Relaxed structures from a DFT study of GaMe2Cl adsorbed on bare Cu(111)

They can include metastable forms and reference structures, such as a clean host or a free molecule. Learned potentials proposed many of the starting structures, and made any amorphous part.

A slab (C2ClCu64GaH6), relaxed in r2SCAN+rVV10 with the first 32 atoms held:
74
Lattice="10.07 0 0 -5.035 8.7209 0 0 0 27" pbc="T T F"
Cu 0 1.454 5
Cu 2.518 1.454 5
Cu 5.035 1.454 5
Cu 7.553 1.454 5
Cu -1.259 3.634 5
Cu 1.259 3.634 5
Cu 3.776 3.634 5
Cu 6.294 3.634 5
Cu -2.518 5.814 5
Cu 0 5.814 5
Cu 2.518 5.814 5
Cu 5.035 5.814 5
Cu -3.776 7.994 5
Cu -1.259 7.994 5
Cu 1.259 7.994 5
Cu 3.776 7.994 5
Cu 1.259 0.727 7.056
Cu 3.776 0.727 7.056
Cu 6.294 0.727 7.056
Cu 8.811 0.727 7.056
Cu 0 2.907 7.056
Cu 2.518 2.907 7.056
Cu 5.035 2.907 7.056
Cu 7.553 2.907 7.056
Cu -1.259 5.087 7.056
Cu 1.259 5.087 7.056
Cu 3.776 5.087 7.056
Cu 6.294 5.087 7.056
Cu -2.518 7.267 7.056
Cu 0 7.267 7.056
Cu 2.518 7.267 7.056
Cu 5.035 7.267 7.056
Cu 2.491 0.019 9.085
Cu 5.018 0.009 9.121
Cu 7.516 0.009 9.12
Cu 10.021 0.012 9.121
Cu 1.227 2.198 9.082
Cu 3.744 2.196 9.086
Cu 6.261 2.197 9.09
Cu 8.778 2.199 9.096
Cu -0.036 4.384 9.105
Cu 2.486 4.398 9.122
Cu 5.003 4.376 9.093
Cu 7.518 4.382 9.097
Cu -1.29 6.559 9.067
Cu 1.228 6.562 9.127
Cu 3.739 6.564 9.113
Cu 6.268 6.562 9.091
Cu -0.031 1.496 11.12
Cu 2.477 1.482 11.114
Cu 4.985 1.492 11.126
Cu 7.505 1.511 11.11
Cu 1.212 3.642 11.113
Cu 3.745 3.642 11.126
Cu -1.313 3.651 11.134
Cu 6.253 3.657 11.139
Cu -2.559 5.837 11.145
Cu -0.087 5.829 11.135
Cu 5.031 5.817 11.101
Cu -3.805 8.021 11.118
Cu -1.311 8.016 11.131
Cu 2.478 5.789 11.175
Cu 1.176 8.041 11.204
Cu 3.778 8.05 11.173
Cl 2.56 7.279 13.021
Ga -1.293 6.642 13.242
H 0.577 4.839 13.698
H -3.354 8 14.003
H 3.16 0.22 14.202
C -0.226 5.321 14.257
C -2.312 7.947 14.323
H -0.923 4.546 14.591
H 0.195 5.821 15.133
H -2.267 7.662 15.376

A slab (C2ClCu64GaH6), relaxed in r2SCAN+rVV10 with the first 32 atoms held:
74
Lattice="10.07 0 0 -5.035 8.7209 0 0 0 27" pbc="T T F"
Cu 0 1.454 5
Cu 2.518 1.454 5
Cu 5.035 1.454 5
Cu 7.553 1.454 5
Cu -1.259 3.634 5
Cu 1.259 3.634 5
Cu 3.776 3.634 5
Cu 6.294 3.634 5
Cu -2.518 5.814 5
Cu 0 5.814 5
Cu 2.518 5.814 5
Cu 5.035 5.814 5
Cu -3.776 7.994 5
Cu -1.259 7.994 5
Cu 1.259 7.994 5
Cu 3.776 7.994 5
Cu 1.259 0.727 7.056
Cu 3.776 0.727 7.056
Cu 6.294 0.727 7.056
Cu 8.811 0.727 7.056
Cu 0 2.907 7.056
Cu 2.518 2.907 7.056
Cu 5.035 2.907 7.056
Cu 7.553 2.907 7.056
Cu -1.259 5.087 7.056
Cu 1.259 5.087 7.056
Cu 3.776 5.087 7.056
Cu 6.294 5.087 7.056
Cu -2.518 7.267 7.056
Cu 0 7.267 7.056
Cu 2.518 7.267 7.056
Cu 5.035 7.267 7.056
Cu 2.48 0.015 9.075
Cu 5.001 0.036 9.109
Cu 7.519 0.017 9.092
Cu 10.04 0.016 9.104
Cu 1.23 2.196 9.095
Cu 3.747 2.203 9.11
Cu 6.246 2.2 9.119
Cu 8.775 2.204 9.09
Cu -0.039 4.382 9.083
Cu 2.497 4.372 9.117
Cu 5.004 4.373 9.114
Cu 7.501 4.371 9.116
Cu -1.293 6.565 9.093
Cu 1.219 6.558 9.089
Cu 3.742 6.556 9.095
Cu 6.264 6.561 9.1
Cu -0.057 1.478 11.123
Cu 2.442 1.452 11.117
Cu 7.532 1.459 11.103
Cu -1.289 3.659 11.123
Cu 1.199 3.662 11.112
Cu -2.554 5.846 11.123
Cu -0.045 5.836 11.117
Cu 2.466 5.851 11.129
Cu 4.995 5.872 11.112
Cu -3.819 8.018 11.148
Cu -1.319 8.01 11.13
Cu 1.228 8.005 11.114
Cu 3.736 8.017 11.135
Cu 4.977 1.434 11.191
Cu 3.701 3.686 11.167
Cu 6.285 3.679 11.176
Cl 5.044 2.937 13.09
Ga 3.369 0.523 13.282
H 1.752 2.521 13.743
H 0.605 8.294 14.007
C 2.003 1.583 14.239
H -0.652 7.062 14.173
H 1.092 0.984 14.32
C -0.425 8.119 14.324
H 2.386 1.797 15.24
H -0.525 8.363 15.385

A slab (C2ClCu64GaH6), relaxed in r2SCAN+rVV10 with the first 32 atoms held:
74
Lattice="10.07 0 0 -5.035 8.7209 0 0 0 27" pbc="T T F"
Cu 0 1.454 5
Cu 2.518 1.454 5
Cu 5.035 1.454 5
Cu 7.553 1.454 5
Cu -1.259 3.634 5
Cu 1.259 3.634 5
Cu 3.776 3.634 5
Cu 6.294 3.634 5
Cu -2.518 5.814 5
Cu 0 5.814 5
Cu 2.518 5.814 5
Cu 5.035 5.814 5
Cu -3.776 7.994 5
Cu -1.259 7.994 5
Cu 1.259 7.994 5
Cu 3.776 7.994 5
Cu 1.259 0.727 7.056
Cu 3.776 0.727 7.056
Cu 6.294 0.727 7.056
Cu 8.811 0.727 7.056
Cu 0 2.907 7.056
Cu 2.518 2.907 7.056
Cu 5.035 2.907 7.056
Cu 7.553 2.907 7.056
Cu -1.259 5.087 7.056
Cu 1.259 5.087 7.056
Cu 3.776 5.087 7.056
Cu 6.294 5.087 7.056
Cu -2.518 7.267 7.056
Cu 0 7.267 7.056
Cu 2.518 7.267 7.056
Cu 5.035 7.267 7.056
Cu 2.481 0.017 9.092
Cu 5.012 0.013 9.101
Cu 7.523 0.017 9.088
Cu 10.027 0.014 9.093
Cu 1.222 2.195 9.089
Cu 3.74 2.198 9.095
Cu 6.264 2.196 9.097
Cu 8.779 2.219 9.116
Cu -0.039 4.383 9.112
Cu 2.485 4.388 9.097
Cu 5.004 4.381 9.094
Cu 7.529 4.382 9.121
Cu -1.289 6.551 9.114
Cu 1.209 6.551 9.095
Cu 3.742 6.564 9.086
Cu 6.276 6.552 9.119
Cu -0.04 1.464 11.127
Cu 2.473 1.477 11.133
Cu 4.991 1.482 11.122
Cu 7.505 1.467 11.115
Cu 1.243 3.628 11.096
Cu 6.225 3.64 11.112
Cu 3.737 3.655 11.125
Cu 2.483 5.849 11.135
Cu 4.977 5.839 11.122
Cu -3.832 8.031 11.128
Cu 1.233 8.022 11.142
Cu 3.733 8.017 11.149
Cu -1.311 8.055 11.101
Cu -1.3 3.614 11.184
Cu -2.596 5.86 11.178
Cu -0.003 5.864 11.17
Cl -1.273 5.121 13.062
Ga 1.436 6.678 13.275
H 1.937 4.217 13.885
H -0.44 8.274 14.001
H 6.146 0.398 14.053
H 3.335 5.242 14.227
C 2.246 5.185 14.284
C 0.613 8.173 14.273
H 1.935 5.261 15.329
H 0.69 7.963 15.342

A slab (C2ClCu64GaH6), relaxed in r2SCAN+rVV10 with the first 32 atoms held:
74
Lattice="10.07 0 0 -5.035 8.7209 0 0 0 27" pbc="T T F"
Cu 0 1.454 5
Cu 2.518 1.454 5
Cu 5.035 1.454 5
Cu 7.553 1.454 5
Cu -1.259 3.634 5
Cu 1.259 3.634 5
Cu 3.776 3.634 5
Cu 6.294 3.634 5
Cu -2.518 5.814 5
Cu 0 5.814 5
Cu 2.518 5.814 5
Cu 5.035 5.814 5
Cu -3.776 7.994 5
Cu -1.259 7.994 5
Cu 1.259 7.994 5
Cu 3.776 7.994 5
Cu 1.259 0.727 7.056
Cu 3.776 0.727 7.056
Cu 6.294 0.727 7.056
Cu 8.811 0.727 7.056
Cu 0 2.907 7.056
Cu 2.518 2.907 7.056
Cu 5.035 2.907 7.056
Cu 7.553 2.907 7.056
Cu -1.259 5.087 7.056
Cu 1.259 5.087 7.056
Cu 3.776 5.087 7.056
Cu 6.294 5.087 7.056
Cu -2.518 7.267 7.056
Cu 0 7.267 7.056
Cu 2.518 7.267 7.056
Cu 5.035 7.267 7.056
Cu 2.483 0.018 9.087
Cu 5 0.017 9.084
Cu 7.519 0.019 9.091
Cu 10.039 0.021 9.097
Cu 1.23 2.196 9.098
Cu 3.745 2.214 9.093
Cu 6.252 2.21 9.117
Cu 8.779 2.203 9.093
Cu -0.034 4.382 9.09
Cu 2.498 4.372 9.114
Cu 5 4.38 9.12
Cu 7.506 4.378 9.111
Cu -1.295 6.567 9.093
Cu 1.223 6.558 9.086
Cu 3.754 6.553 9.114
Cu 6.249 6.551 9.111
Cu 4.979 1.445 11.115
Cu -0.044 1.478 11.122
Cu 2.475 1.466 11.135
Cu 7.521 1.471 11.115
Cu -1.29 3.657 11.127
Cu 1.195 3.665 11.121
Cu -0.047 5.844 11.127
Cu -2.537 5.861 11.112
Cu 2.447 5.851 11.107
Cu -3.819 8.032 11.12
Cu -1.306 8.018 11.144
Cu 1.219 8.013 11.114
Cu 3.73 8.031 11.129
Cu 3.708 3.628 11.182
Cu 6.286 3.654 11.172
Cu 4.992 5.872 11.177
Cl 4.978 4.412 13.11
Ga 3.739 1.829 13.287
H 6.261 1.343 13.749
H 1.763 3.316 13.984
C 5.315 1.118 14.243
H 1.343 1.609 14.17
H 5.218 0.032 14.321
C 2.136 2.345 14.315
H 5.321 1.553 15.246
H 2.393 2.396 15.376

A slab (C2ClCu64GaH6), relaxed in r2SCAN+rVV10 with the first 32 atoms held:
74
Lattice="10.07 0 0 -5.035 8.7209 0 0 0 27" pbc="T T F"
Cu 0 1.454 5
Cu 2.518 1.454 5
Cu 5.035 1.454 5
Cu 7.553 1.454 5
Cu -1.259 3.634 5
Cu 1.259 3.634 5
Cu 3.776 3.634 5
Cu 6.294 3.634 5
Cu -2.518 5.814 5
Cu 0 5.814 5
Cu 2.518 5.814 5
Cu 5.035 5.814 5
Cu -3.776 7.994 5
Cu -1.259 7.994 5
Cu 1.259 7.994 5
Cu 3.776 7.994 5
Cu 1.259 0.727 7.056
Cu 3.776 0.727 7.056
Cu 6.294 0.727 7.056
Cu 8.811 0.727 7.056
Cu 0 2.907 7.056
Cu 2.518 2.907 7.056
Cu 5.035 2.907 7.056
Cu 7.553 2.907 7.056
Cu -1.259 5.087 7.056
Cu 1.259 5.087 7.056
Cu 3.776 5.087 7.056
Cu 6.294 5.087 7.056
Cu -2.518 7.267 7.056
Cu 0 7.267 7.056
Cu 2.518 7.267 7.056
Cu 5.035 7.267 7.056
Cu 2.484 0.011 9.113
Cu 4.985 0.011 9.119
Cu 7.52 0.02 9.078
Cu 10.052 0.009 9.116
Cu 1.22 2.198 9.092
Cu 3.745 2.198 9.1
Cu 6.264 2.198 9.088
Cu 8.773 2.2 9.087
Cu -0.032 4.377 9.067
Cu 2.48 4.379 9.1
Cu 5.002 4.378 9.098
Cu 7.519 4.399 9.124
Cu -1.293 6.559 9.124
Cu 1.223 6.556 9.1
Cu 3.744 6.56 9.092
Cu 6.273 6.559 9.122
Cu -0.054 1.483 11.119
Cu 2.474 1.516 11.107
Cu 5.002 1.494 11.127
Cu 7.503 1.471 11.117
Cu -1.292 3.645 11.126
Cu 6.244 3.644 11.121
Cu 1.21 3.659 11.149
Cu 3.729 3.659 11.139
Cu -0.008 5.804 11.131
Cu 2.489 5.837 11.131
Cu 4.966 5.818 11.109
Cu 1.232 8.022 11.112
Cu 3.712 8.02 11.123
Cu -2.559 5.79 11.211
Cu -3.865 8.042 11.171
Cu -1.261 8.049 11.172
Cl -2.575 7.349 13.022
Ga -0.178 4.383 13.242
H 0.563 6.873 13.69
H -0.334 1.959 14.083
H 8.141 2.71 14.101
C 0.52 5.937 14.248
C -0.873 2.878 14.32
H 1.537 5.676 14.557
H -0.099 6.076 15.137
H -0.756 3.107 15.382

A slab (C2ClCu64GaH6), relaxed in r2SCAN+rVV10 with the first 32 atoms held:
74
Lattice="10.07 0 0 -5.035 8.7209 0 0 0 27" pbc="T T F"
Cu 0 1.454 5
Cu 2.518 1.454 5
Cu 5.035 1.454 5
Cu 7.553 1.454 5
Cu -1.259 3.634 5
Cu 1.259 3.634 5
Cu 3.776 3.634 5
Cu 6.294 3.634 5
Cu -2.518 5.814 5
Cu 0 5.814 5
Cu 2.518 5.814 5
Cu 5.035 5.814 5
Cu -3.776 7.994 5
Cu -1.259 7.994 5
Cu 1.259 7.994 5
Cu 3.776 7.994 5
Cu 1.259 0.727 7.056
Cu 3.776 0.727 7.056
Cu 6.294 0.727 7.056
Cu 8.811 0.727 7.056
Cu 0 2.907 7.056
Cu 2.518 2.907 7.056
Cu 5.035 2.907 7.056
Cu 7.553 2.907 7.056
Cu -1.259 5.087 7.056
Cu 1.259 5.087 7.056
Cu 3.776 5.087 7.056
Cu 6.294 5.087 7.056
Cu -2.518 7.267 7.056
Cu 0 7.267 7.056
Cu 2.518 7.267 7.056
Cu 5.035 7.267 7.056
Cu 2.491 0.012 9.101
Cu 4.994 0.012 9.102
Cu 7.519 0.021 9.088
Cu 10.036 0.021 9.087
Cu 1.234 2.193 9.096
Cu 3.744 2.204 9.082
Cu 6.252 2.196 9.1
Cu 8.776 2.204 9.084
Cu -0.037 4.392 9.112
Cu 2.49 4.375 9.102
Cu 4.998 4.375 9.101
Cu 7.52 4.391 9.11
Cu 6.273 6.55 9.112
Cu -1.294 6.563 9.123
Cu 1.213 6.553 9.113
Cu 3.745 6.561 9.093
Cu -0.048 1.48 11.115
Cu 2.479 1.491 11.148
Cu 4.983 1.494 11.146
Cu 7.513 1.48 11.117
Cu -1.305 3.629 11.11
Cu 1.223 3.651 11.123
Cu 6.242 3.653 11.12
Cu 2.49 5.833 11.128
Cu 4.978 5.834 11.132
Cu -3.856 8.029 11.097
Cu 1.248 8.032 11.098
Cu 3.733 8.019 11.129
Cu 3.733 3.656 11.15
Cu -2.593 5.82 11.181
Cu -0.016 5.823 11.177
Cu -1.299 8.055 11.169
Cl -1.309 6.592 13.081
Ga 3.737 0.931 13.282
H 1.385 0.121 13.931
H 6.109 0.158 13.929
H 1.494 1.873 14.131
H 5.936 1.895 14.205
C 2.029 0.933 14.276
C 5.431 0.931 14.296
H 5.201 0.743 15.347
H 2.242 0.799 15.339

A slab (C2ClCu64GaH6), relaxed in r2SCAN+rVV10 with the first 32 atoms held:
74
Lattice="10.07 0 0 -5.035 8.7209 0 0 0 27" pbc="T T F"
Cu 0 1.454 5
Cu 2.518 1.454 5
Cu 5.035 1.454 5
Cu 7.553 1.454 5
Cu -1.259 3.634 5
Cu 1.259 3.634 5
Cu 3.776 3.634 5
Cu 6.294 3.634 5
Cu -2.518 5.814 5
Cu 0 5.814 5
Cu 2.518 5.814 5
Cu 5.035 5.814 5
Cu -3.776 7.994 5
Cu -1.259 7.994 5
Cu 1.259 7.994 5
Cu 3.776 7.994 5
Cu 1.259 0.727 7.056
Cu 3.776 0.727 7.056
Cu 6.294 0.727 7.056
Cu 8.811 0.727 7.056
Cu 0 2.907 7.056
Cu 2.518 2.907 7.056
Cu 5.035 2.907 7.056
Cu 7.553 2.907 7.056
Cu -1.259 5.087 7.056
Cu 1.259 5.087 7.056
Cu 3.776 5.087 7.056
Cu 6.294 5.087 7.056
Cu -2.518 7.267 7.056
Cu 0 7.267 7.056
Cu 2.518 7.267 7.056
Cu 5.035 7.267 7.056
Cu 2.479 0.017 9.084
Cu 5 0.018 9.088
Cu 7.534 0.012 9.113
Cu 10.027 0.011 9.11
Cu 1.224 2.207 9.099
Cu 3.742 2.197 9.088
Cu 6.261 2.196 9.093
Cu 8.78 2.204 9.101
Cu -0.038 4.375 9.08
Cu 2.486 4.388 9.102
Cu 5.002 4.393 9.113
Cu 7.526 4.376 9.102
Cu -1.283 6.555 9.095
Cu 1.236 6.556 9.101
Cu 3.738 6.558 9.125
Cu 6.247 6.555 9.113
Cu -0.044 1.486 11.12
Cu 2.474 1.473 11.117
Cu 4.992 1.477 11.129
Cu 7.507 1.49 11.133
Cu 3.738 3.622 11.098
Cu 6.264 3.646 11.128
Cu 1.196 3.655 11.14
Cu -2.55 5.834 11.124
Cu -0.054 5.827 11.145
Cu -3.795 8.035 11.111
Cu -1.306 8.021 11.116
Cu 1.189 8.043 11.097
Cu -1.3 3.659 11.151
Cu 2.441 5.815 11.173
Cu 5.02 5.82 11.178
Cu 3.733 8.053 11.183
Cl 3.714 6.548 13.076
Ga 1.029 4.996 13.278
H 2.881 3.333 13.94
H 0.512 7.448 13.899
H 1.294 2.585 14.14
H -0.898 6.425 14.194
C 1.859 3.508 14.28
C 0.19 6.478 14.28
H 1.87 3.767 15.341
H 0.473 6.391 15.332

A slab (C2ClCu64GaH6), relaxed in r2SCAN+rVV10 with the first 32 atoms held:
74
Lattice="10.07 0 0 -5.035 8.7209 0 0 0 27" pbc="T T F"
Cu 0 1.454 5
Cu 2.518 1.454 5
Cu 5.035 1.454 5
Cu 7.553 1.454 5
Cu -1.259 3.634 5
Cu 1.259 3.634 5
Cu 3.776 3.634 5
Cu 6.294 3.634 5
Cu -2.518 5.814 5
Cu 0 5.814 5
Cu 2.518 5.814 5
Cu 5.035 5.814 5
Cu -3.776 7.994 5
Cu -1.259 7.994 5
Cu 1.259 7.994 5
Cu 3.776 7.994 5
Cu 1.259 0.727 7.056
Cu 3.776 0.727 7.056
Cu 6.294 0.727 7.056
Cu 8.811 0.727 7.056
Cu 0 2.907 7.056
Cu 2.518 2.907 7.056
Cu 5.035 2.907 7.056
Cu 7.553 2.907 7.056
Cu -1.259 5.087 7.056
Cu 1.259 5.087 7.056
Cu 3.776 5.087 7.056
Cu 6.294 5.087 7.056
Cu -2.518 7.267 7.056
Cu 0 7.267 7.056
Cu 2.518 7.267 7.056
Cu 5.035 7.267 7.056
Cu 2.485 0.023 9.092
Cu 5.011 0.02 9.114
Cu 7.513 0.021 9.112
Cu 10.039 0.024 9.089
Cu 1.224 2.21 9.093
Cu 3.758 2.189 9.119
Cu 6.263 2.189 9.121
Cu 8.761 2.188 9.116
Cu -0.03 4.377 9.087
Cu 2.48 4.377 9.086
Cu 5.002 4.377 9.094
Cu 7.524 4.378 9.097
Cu -1.282 6.554 9.101
Cu 1.225 6.578 9.095
Cu 3.736 6.554 9.097
Cu 6.259 6.563 9.095
Cu -0.029 1.482 11.127
Cu 2.457 1.483 11.128
Cu -1.295 3.666 11.115
Cu 1.216 3.659 11.15
Cu 3.726 3.67 11.121
Cu 6.253 3.688 11.112
Cu -2.565 5.837 11.122
Cu -0.039 5.82 11.137
Cu 2.47 5.825 11.135
Cu 4.996 5.837 11.125
Cu -3.82 8.02 11.133
Cu -1.338 8.008 11.101
Cu 3.773 8.009 11.097
Cu 4.956 1.496 11.178
Cu 7.549 1.498 11.184
Cu 1.213 7.968 11.173
Cl 6.262 0.717 13.061
Ga 1.215 6.287 13.273
H 3.594 7.057 13.916
H -1.107 7.14 13.973
H -1.064 5.377 14.07
H 3.405 5.324 14.198
C -0.494 6.286 14.268
C 2.91 6.293 14.289
H -0.276 6.352 15.336
H 2.687 6.489 15.34

A slab (C2ClCu64GaH6), relaxed in r2SCAN+rVV10 with the first 32 atoms held:
74
Lattice="10.07 0 0 -5.035 8.7209 0 0 0 27" pbc="T T F"
Cu 0 1.454 5
Cu 2.518 1.454 5
Cu 5.035 1.454 5
Cu 7.553 1.454 5
Cu -1.259 3.634 5
Cu 1.259 3.634 5
Cu 3.776 3.634 5
Cu 6.294 3.634 5
Cu -2.518 5.814 5
Cu 0 5.814 5
Cu 2.518 5.814 5
Cu 5.035 5.814 5
Cu -3.776 7.994 5
Cu -1.259 7.994 5
Cu 1.259 7.994 5
Cu 3.776 7.994 5
Cu 1.259 0.727 7.056
Cu 3.776 0.727 7.056
Cu 6.294 0.727 7.056
Cu 8.811 0.727 7.056
Cu 0 2.907 7.056
Cu 2.518 2.907 7.056
Cu 5.035 2.907 7.056
Cu 7.553 2.907 7.056
Cu -1.259 5.087 7.056
Cu 1.259 5.087 7.056
Cu 3.776 5.087 7.056
Cu 6.294 5.087 7.056
Cu -2.518 7.267 7.056
Cu 0 7.267 7.056
Cu 2.518 7.267 7.056
Cu 5.035 7.267 7.056
Cu 2.491 0.015 9.102
Cu 4.999 0.015 9.101
Cu 7.522 0.032 9.11
Cu 10.034 0.033 9.112
Cu 1.214 2.193 9.113
Cu 3.746 2.201 9.093
Cu 6.274 2.19 9.113
Cu 8.777 2.204 9.125
Cu -0.039 4.373 9.102
Cu 2.485 4.382 9.088
Cu 5.002 4.382 9.088
Cu 7.528 4.373 9.101
Cu -1.291 6.566 9.08
Cu 1.218 6.558 9.099
Cu 3.742 6.565 9.084
Cu 6.269 6.554 9.095
Cu 2.492 1.473 11.128
Cu 4.98 1.474 11.132
Cu 1.25 3.673 11.098
Cu 3.734 3.659 11.129
Cu 6.217 3.67 11.097
Cu 2.479 5.841 11.117
Cu 4.988 5.841 11.116
Cu -2.556 5.854 11.146
Cu -0.05 5.857 11.14
Cu -3.81 8.012 11.124
Cu 1.209 8.016 11.119
Cu 3.731 7.99 11.111
Cu -0.012 1.464 11.178
Cu 7.48 1.461 11.183
Cu -1.297 3.699 11.172
Cu -1.301 8.018 11.15
Cl 8.774 2.229 13.076
Ga -1.292 5.329 13.278
H 6.391 4.559 13.893
H 1.064 4.542 13.952
H 0.944 6.297 14.114
H -3.482 6.285 14.216
C -2.992 5.312 14.284
C 0.414 5.357 14.276
H -2.773 5.091 15.332
H 0.197 5.244 15.341

A slab (C2ClCu64GaH6), relaxed in r2SCAN+rVV10 with the first 32 atoms held:
74
Lattice="10.07 0 0 -5.035 8.7209 0 0 0 27" pbc="T T F"
Cu 0 1.454 5
Cu 2.518 1.454 5
Cu 5.035 1.454 5
Cu 7.553 1.454 5
Cu -1.259 3.634 5
Cu 1.259 3.634 5
Cu 3.776 3.634 5
Cu 6.294 3.634 5
Cu -2.518 5.814 5
Cu 0 5.814 5
Cu 2.518 5.814 5
Cu 5.035 5.814 5
Cu -3.776 7.994 5
Cu -1.259 7.994 5
Cu 1.259 7.994 5
Cu 3.776 7.994 5
Cu 1.259 0.727 7.056
Cu 3.776 0.727 7.056
Cu 6.294 0.727 7.056
Cu 8.811 0.727 7.056
Cu 0 2.907 7.056
Cu 2.518 2.907 7.056
Cu 5.035 2.907 7.056
Cu 7.553 2.907 7.056
Cu -1.259 5.087 7.056
Cu 1.259 5.087 7.056
Cu 3.776 5.087 7.056
Cu 6.294 5.087 7.056
Cu -2.518 7.267 7.056
Cu 0 7.267 7.056
Cu 2.518 7.267 7.056
Cu 5.035 7.267 7.056
Cu 2.479 0.017 9.084
Cu 5 0.018 9.088
Cu 7.534 0.012 9.113
Cu 10.026 0.011 9.11
Cu 1.223 2.207 9.099
Cu 3.742 2.197 9.088
Cu 6.261 2.196 9.093
Cu 8.78 2.204 9.101
Cu -0.038 4.375 9.08
Cu 2.486 4.388 9.102
Cu 5.002 4.393 9.113
Cu 7.526 4.376 9.102
Cu -1.283 6.555 9.095
Cu 1.235 6.556 9.101
Cu 3.738 6.558 9.125
Cu 6.247 6.555 9.113
Cu -0.044 1.486 11.12
Cu 2.474 1.473 11.117
Cu 4.992 1.477 11.129
Cu 7.507 1.49 11.132
Cu 3.738 3.622 11.098
Cu 6.264 3.646 11.128
Cu 1.196 3.655 11.141
Cu -2.55 5.834 11.123
Cu -0.055 5.828 11.145
Cu -3.796 8.035 11.111
Cu -1.306 8.021 11.116
Cu 1.189 8.043 11.098
Cu -1.3 3.659 11.15
Cu 2.441 5.815 11.173
Cu 5.019 5.82 11.178
Cu 3.733 8.053 11.183
Cl 3.712 6.545 13.077
Ga 1.028 4.999 13.277
H 2.842 3.278 13.921
H 0.502 7.45 13.901
H 1.231 2.605 14.19
H -0.9 6.418 14.205
C 1.839 3.506 14.287
C 0.187 6.477 14.284
H 1.896 3.793 15.34
H 0.479 6.391 15.333

A slab (C2ClCu64GaH6), relaxed in r2SCAN+rVV10 with the first 32 atoms held:
74
Lattice="10.07 0 0 -5.035 8.7209 0 0 0 27" pbc="T T F"
Cu 0 1.454 5
Cu 2.518 1.454 5
Cu 5.035 1.454 5
Cu 7.553 1.454 5
Cu -1.259 3.634 5
Cu 1.259 3.634 5
Cu 3.776 3.634 5
Cu 6.294 3.634 5
Cu -2.518 5.814 5
Cu 0 5.814 5
Cu 2.518 5.814 5
Cu 5.035 5.814 5
Cu -3.776 7.994 5
Cu -1.259 7.994 5
Cu 1.259 7.994 5
Cu 3.776 7.994 5
Cu 1.259 0.727 7.056
Cu 3.776 0.727 7.056
Cu 6.294 0.727 7.056
Cu 8.811 0.727 7.056
Cu 0 2.907 7.056
Cu 2.518 2.907 7.056
Cu 5.035 2.907 7.056
Cu 7.553 2.907 7.056
Cu -1.259 5.087 7.056
Cu 1.259 5.087 7.056
Cu 3.776 5.087 7.056
Cu 6.294 5.087 7.056
Cu -2.518 7.267 7.056
Cu 0 7.267 7.056
Cu 2.518 7.267 7.056
Cu 5.035 7.267 7.056
Cu 2.5 0.011 9.119
Cu 5.004 0.01 9.113
Cu 7.502 0.01 9.095
Cu 10.036 0.024 9.086
Cu 1.215 2.195 9.093
Cu 3.74 2.197 9.092
Cu 6.27 2.193 9.101
Cu 8.781 2.197 9.088
Cu -0.033 4.399 9.116
Cu 2.48 4.375 9.089
Cu 4.998 4.378 9.095
Cu 7.523 4.376 9.097
Cu -1.282 6.562 9.121
Cu 1.22 6.563 9.111
Cu 3.744 6.568 9.097
Cu 6.263 6.561 9.094
Cu -0.044 1.476 11.149
Cu 2.461 1.49 11.128
Cu 4.982 1.514 11.101
Cu 7.526 1.481 11.142
Cu -1.306 3.647 11.115
Cu 1.219 3.643 11.127
Cu 3.732 3.657 11.134
Cu 6.249 3.662 11.122
Cu -2.586 5.821 11.112
Cu 2.502 5.808 11.097
Cu 4.995 5.835 11.125
Cu -3.835 8.019 11.121
Cu 3.74 8.029 11.136
Cu -0.042 5.793 11.183
Cu -1.338 8.04 11.177
Cu 1.255 8.044 11.17
Cl -0.016 7.296 13.061
Ga 7.723 0.138 13.275
H 3.179 6.403 13.899
H 5.825 1.701 14.008
H 7.357 2.58 14.039
H 4.592 7.415 14.21
C 6.882 1.625 14.27
C 3.504 7.37 14.286
H 6.974 1.425 15.34
H 3.211 7.457 15.335

A slab (C2ClCu64GaH6), relaxed in rev-vdW-DF2 with the first 32 atoms held:
74
Lattice="10.204 0 0 -5.102 8.8369 0 0 0 27.3591" pbc="T T F"
Cu 0 1.473 5.066
Cu 2.551 1.473 5.066
Cu 5.102 1.473 5.066
Cu 7.653 1.473 5.066
Cu -1.276 3.682 5.066
Cu 1.276 3.682 5.066
Cu 3.826 3.682 5.066
Cu 6.378 3.682 5.066
Cu -2.551 5.891 5.066
Cu 0 5.891 5.066
Cu 2.551 5.891 5.066
Cu 5.102 5.891 5.066
Cu -3.826 8.1 5.066
Cu -1.276 8.1 5.066
Cu 1.276 8.1 5.066
Cu 3.826 8.1 5.066
Cu 1.276 0.737 7.15
Cu 3.826 0.737 7.15
Cu 6.378 0.737 7.15
Cu 8.928 0.737 7.15
Cu 0 2.946 7.15
Cu 2.551 2.946 7.15
Cu 5.102 2.946 7.15
Cu 7.653 2.946 7.15
Cu -1.276 5.155 7.15
Cu 1.276 5.155 7.15
Cu 3.826 5.155 7.15
Cu 6.378 5.155 7.15
Cu -2.551 7.364 7.15
Cu 0 7.364 7.15
Cu 2.552 7.364 7.15
Cu 5.102 7.364 7.15
Cu 2.516 0.016 9.209
Cu 5.083 0.011 9.219
Cu 7.625 0.015 9.208
Cu 10.163 0.013 9.211
Cu 1.241 2.221 9.206
Cu 3.793 2.226 9.213
Cu 6.351 2.223 9.215
Cu 8.898 2.247 9.235
Cu -0.037 4.439 9.23
Cu 2.521 4.445 9.214
Cu 5.074 4.438 9.212
Cu 7.632 4.439 9.24
Cu -1.304 6.636 9.231
Cu 1.228 6.636 9.213
Cu 6.362 6.638 9.237
Cu 3.795 6.65 9.206
Cu 1.265 3.673 11.239
Cu -1.324 8.159 11.243
Cu -0.035 1.482 11.277
Cu 2.512 1.494 11.282
Cu 5.063 1.497 11.269
Cu 7.609 1.482 11.266
Cu -1.313 3.659 11.329
Cu 3.791 3.701 11.271
Cu 6.314 3.686 11.259
Cu -2.626 5.936 11.32
Cu 0.002 5.939 11.309
Cu 2.519 5.925 11.285
Cu 5.047 5.913 11.271
Cu -3.878 8.135 11.277
Cu 1.255 8.122 11.293
Cu 3.79 8.122 11.297
Cl -1.276 5.198 13.236
Ga 1.405 6.717 13.469
H 1.93 4.241 14.064
H -0.353 8.551 14.057
H 3.337 5.281 14.409
H 6.396 0.249 14.484
C 2.241 5.213 14.473
C 0.604 8.229 14.489
H 1.928 5.288 15.525
H 0.448 7.891 15.524
